Relaxed crystal structures

Sr6YFe(BO3)6 (R-3), relaxed in r2SCAN+U:
{"group": "R-3", "cell": {"a": 12.202, "c": 9.182}, "sites": [["Sr", "18f", 0.043, 0.4714, 0.3062], ["Y", "3a", 0, 0, 0], ["Fe", "3b", 0, 0, 0.5], ["B", "18f", 0.0574, 0.1939, 0.2403], ["O", "18f", 0.0055, 0.263, 0.1904], ["O", "18f", 0.0341, 0.872, 0.1496], ["O", "18f", 0.0461, 0.1596, 0.386]]}

FeAl3O6 (R3), relaxed in r2SCAN+U:
{"group": "R3", "cell": {"a": 4.845, "c": 13.163}, "sites": [["Fe", "3a", 0, 0, 0.354], ["Al", "3a", 0, 0, 0.1463], ["Al", "3a", 0, 0, 0.6412], ["Al", "3a", 0, 0, 0.8461], ["O", "9b", 0.3106, -0.0055, 0.2412], ["O", "9b", 0.6919, -0.0217, 0.7451]]}

MgFeAlO4 (Imma), relaxed in r2SCAN+U:
{"group": "Imma", "cell": {"a": 5.78, "b": 5.815, "c": 8.247}, "sites": [["Fe", "4e", 0, 0.25, 0.1181], ["Mg", "4b", 0, 0, 0.5], ["Al", "4d", 0.25, 0.25, 0.75], ["O", "8h", 0, -0.0257, 0.2512], ["O", "8i", 0.2577, 0.25, -0.0203]]}

Mg2FeAl3O8 (Imm2), relaxed in r2SCAN+U:
{"group": "Imm2", "cell": {"a": 5.753, "b": 5.733, "c": 8.143}, "sites": [["Fe", "2a", 0, 0, 0.118], ["Al", "2b", 0, 0.5, 0.885], ["Mg", "4d", 0, 0.249, 0.501], ["Al", "4c", 0.2513, 0, 0.7502], ["O", "4d", 0, 0.2755, 0.2519], ["O", "4d", 0, 0.2354, 0.7542], ["O", "4c", 0.2586, 0, 0.9803], ["O", "4c", 0.2497, 0, 0.5161]]}

Mg2FeGaAl2O8 (Imm2), relaxed in r2SCAN+U:
{"group": "Imm2", "cell": {"a": 5.784, "b": 5.769, "c": 8.201}, "sites": [["Fe", "2a", 0, 0, 0.118], ["Ga", "2b", 0, 0.5, 0.8852], ["Mg", "4d", 0, 0.25, 0.5007], ["Al", "4c", 0.2512, 0, 0.7506], ["O", "4d", 0, 0.2756, 0.2516], ["O", "4d", 0, 0.229, 0.7511], ["O", "4c", 0.2579, 0, 0.9801], ["O", "4c", 0.2427, 0, 0.5197]]}

Be15FeO16 (Cm), relaxed in r2SCAN+U:
{"group": "Cm", "cell": {"a": 9.466, "b": 5.457, "c": 8.915, "beta": 90.26}, "sites": [["Be", "2a", 0, 0, 0], ["Be", "2a", 0.0015, 0, 0.4993], ["Be", "2a", 0.1665, 0, 0.2528], ["Be", "2a", 0.1712, 0, 0.7454], ["Be", "2a", 0.4959, 0, 0.012], ["Be", "2a", 0.4994, 0, 0.4973], ["Be", "2a", 0.6671, 0, 0.2523], ["Be", "4b", 0.251, 0.2458, 0.0112], ["Be", "4b", 0.2528, 0.2458, 0.4951], ["Be", "4b", 0.4178, 0.2448, 0.7463], ["Be", "4b", 0.4178, 0.2511, 0.2532], ["Fe", "2a", 0.6728, 0, 0.7658], ["O", "2a", 0.0006, 0, 0.1879], ["O", "2a", 0.0021, 0, 0.6888], ["O", "2a", 0.1661, 0, 0.4361], ["O", "2a", 0.1678, 0, 0.9395], ["O", "2a", 0.4868, 0, 0.6804], ["O", "2a", 0.4977, 0, 0.1958], ["O", "2a", 0.6645, 0, 0.9769], ["O", "2a", 0.668, 0, 0.4403], ["O", "4b", 0.2518, 0.2465, 0.1954], ["O", "4b", 0.261, 0.2255, 0.6767], ["O", "4b", 0.4157, 0.2491, 0.9402], ["O", "4b", 0.419, 0.2522, 0.4368]]}

Mg3FeAlGeO8 (R3m), relaxed in r2SCAN+U:
{"group": "R3m", "cell": {"a": 5.791, "c": 14.434}, "sites": [["Al", "3a", 0, 0, 0], ["Mg", "9b", 0.5028, 0.4972, 0.4937], ["Fe", "3a", 0, 0, 0.365], ["Ge", "3a", 0, 0, 0.6242], ["O", "3a", 0, 0, 0.2374], ["O", "3a", 0, 0, 0.7465], ["O", "9b", 0.82, 0.18, 0.4067], ["O", "9b", 0.1708, 0.8292, 0.5824]]}

Mg2FeGaAl2O8 (C2221), relaxed in r2SCAN+U:
{"group": "C222_1", "cell": {"a": 8.192, "b": 8.202, "c": 8.14}, "sites": [["Fe", "4a", 0.2475, 0, 0], ["Ga", "4b", 0, 0.2463, 0.25], ["Al", "8c", 0.1251, 0.1257, 0.6255], ["Mg", "8c", 0.3752, 0.8752, 0.6249], ["O", "8c", 0.1096, 0.1256, 0.8586], ["O", "8c", 0.3783, 0.8558, 0.8765], ["O", "8c", 0.8756, 0.1103, 0.1099], ["O", "8c", 0.1421, 0.3767, 0.1279]]}

Mg2FeGaAl2O8 (P2221), relaxed in r2SCAN+U:
{"group": "P222_1", "cell": {"a": 5.85, "b": 5.823, "c": 8.228}, "sites": [["Al", "2a", 0.2413, 0, 0], ["Ga", "2b", 0.2414, 0.5, 0], ["Al", "2c", 0, 0.2447, 0.25], ["Fe", "2d", 0.5, 0.2444, 0.25], ["Mg", "4e", 0.2497, 0.2495, 0.6255], ["O", "4e", 0.9813, 0.2421, 0.4828], ["O", "4e", 0.5336, 0.2419, 0.4965], ["O", "4e", 0.2376, 0.9807, 0.7676], ["O", "4e", 0.2377, 0.5284, 0.7585]]}
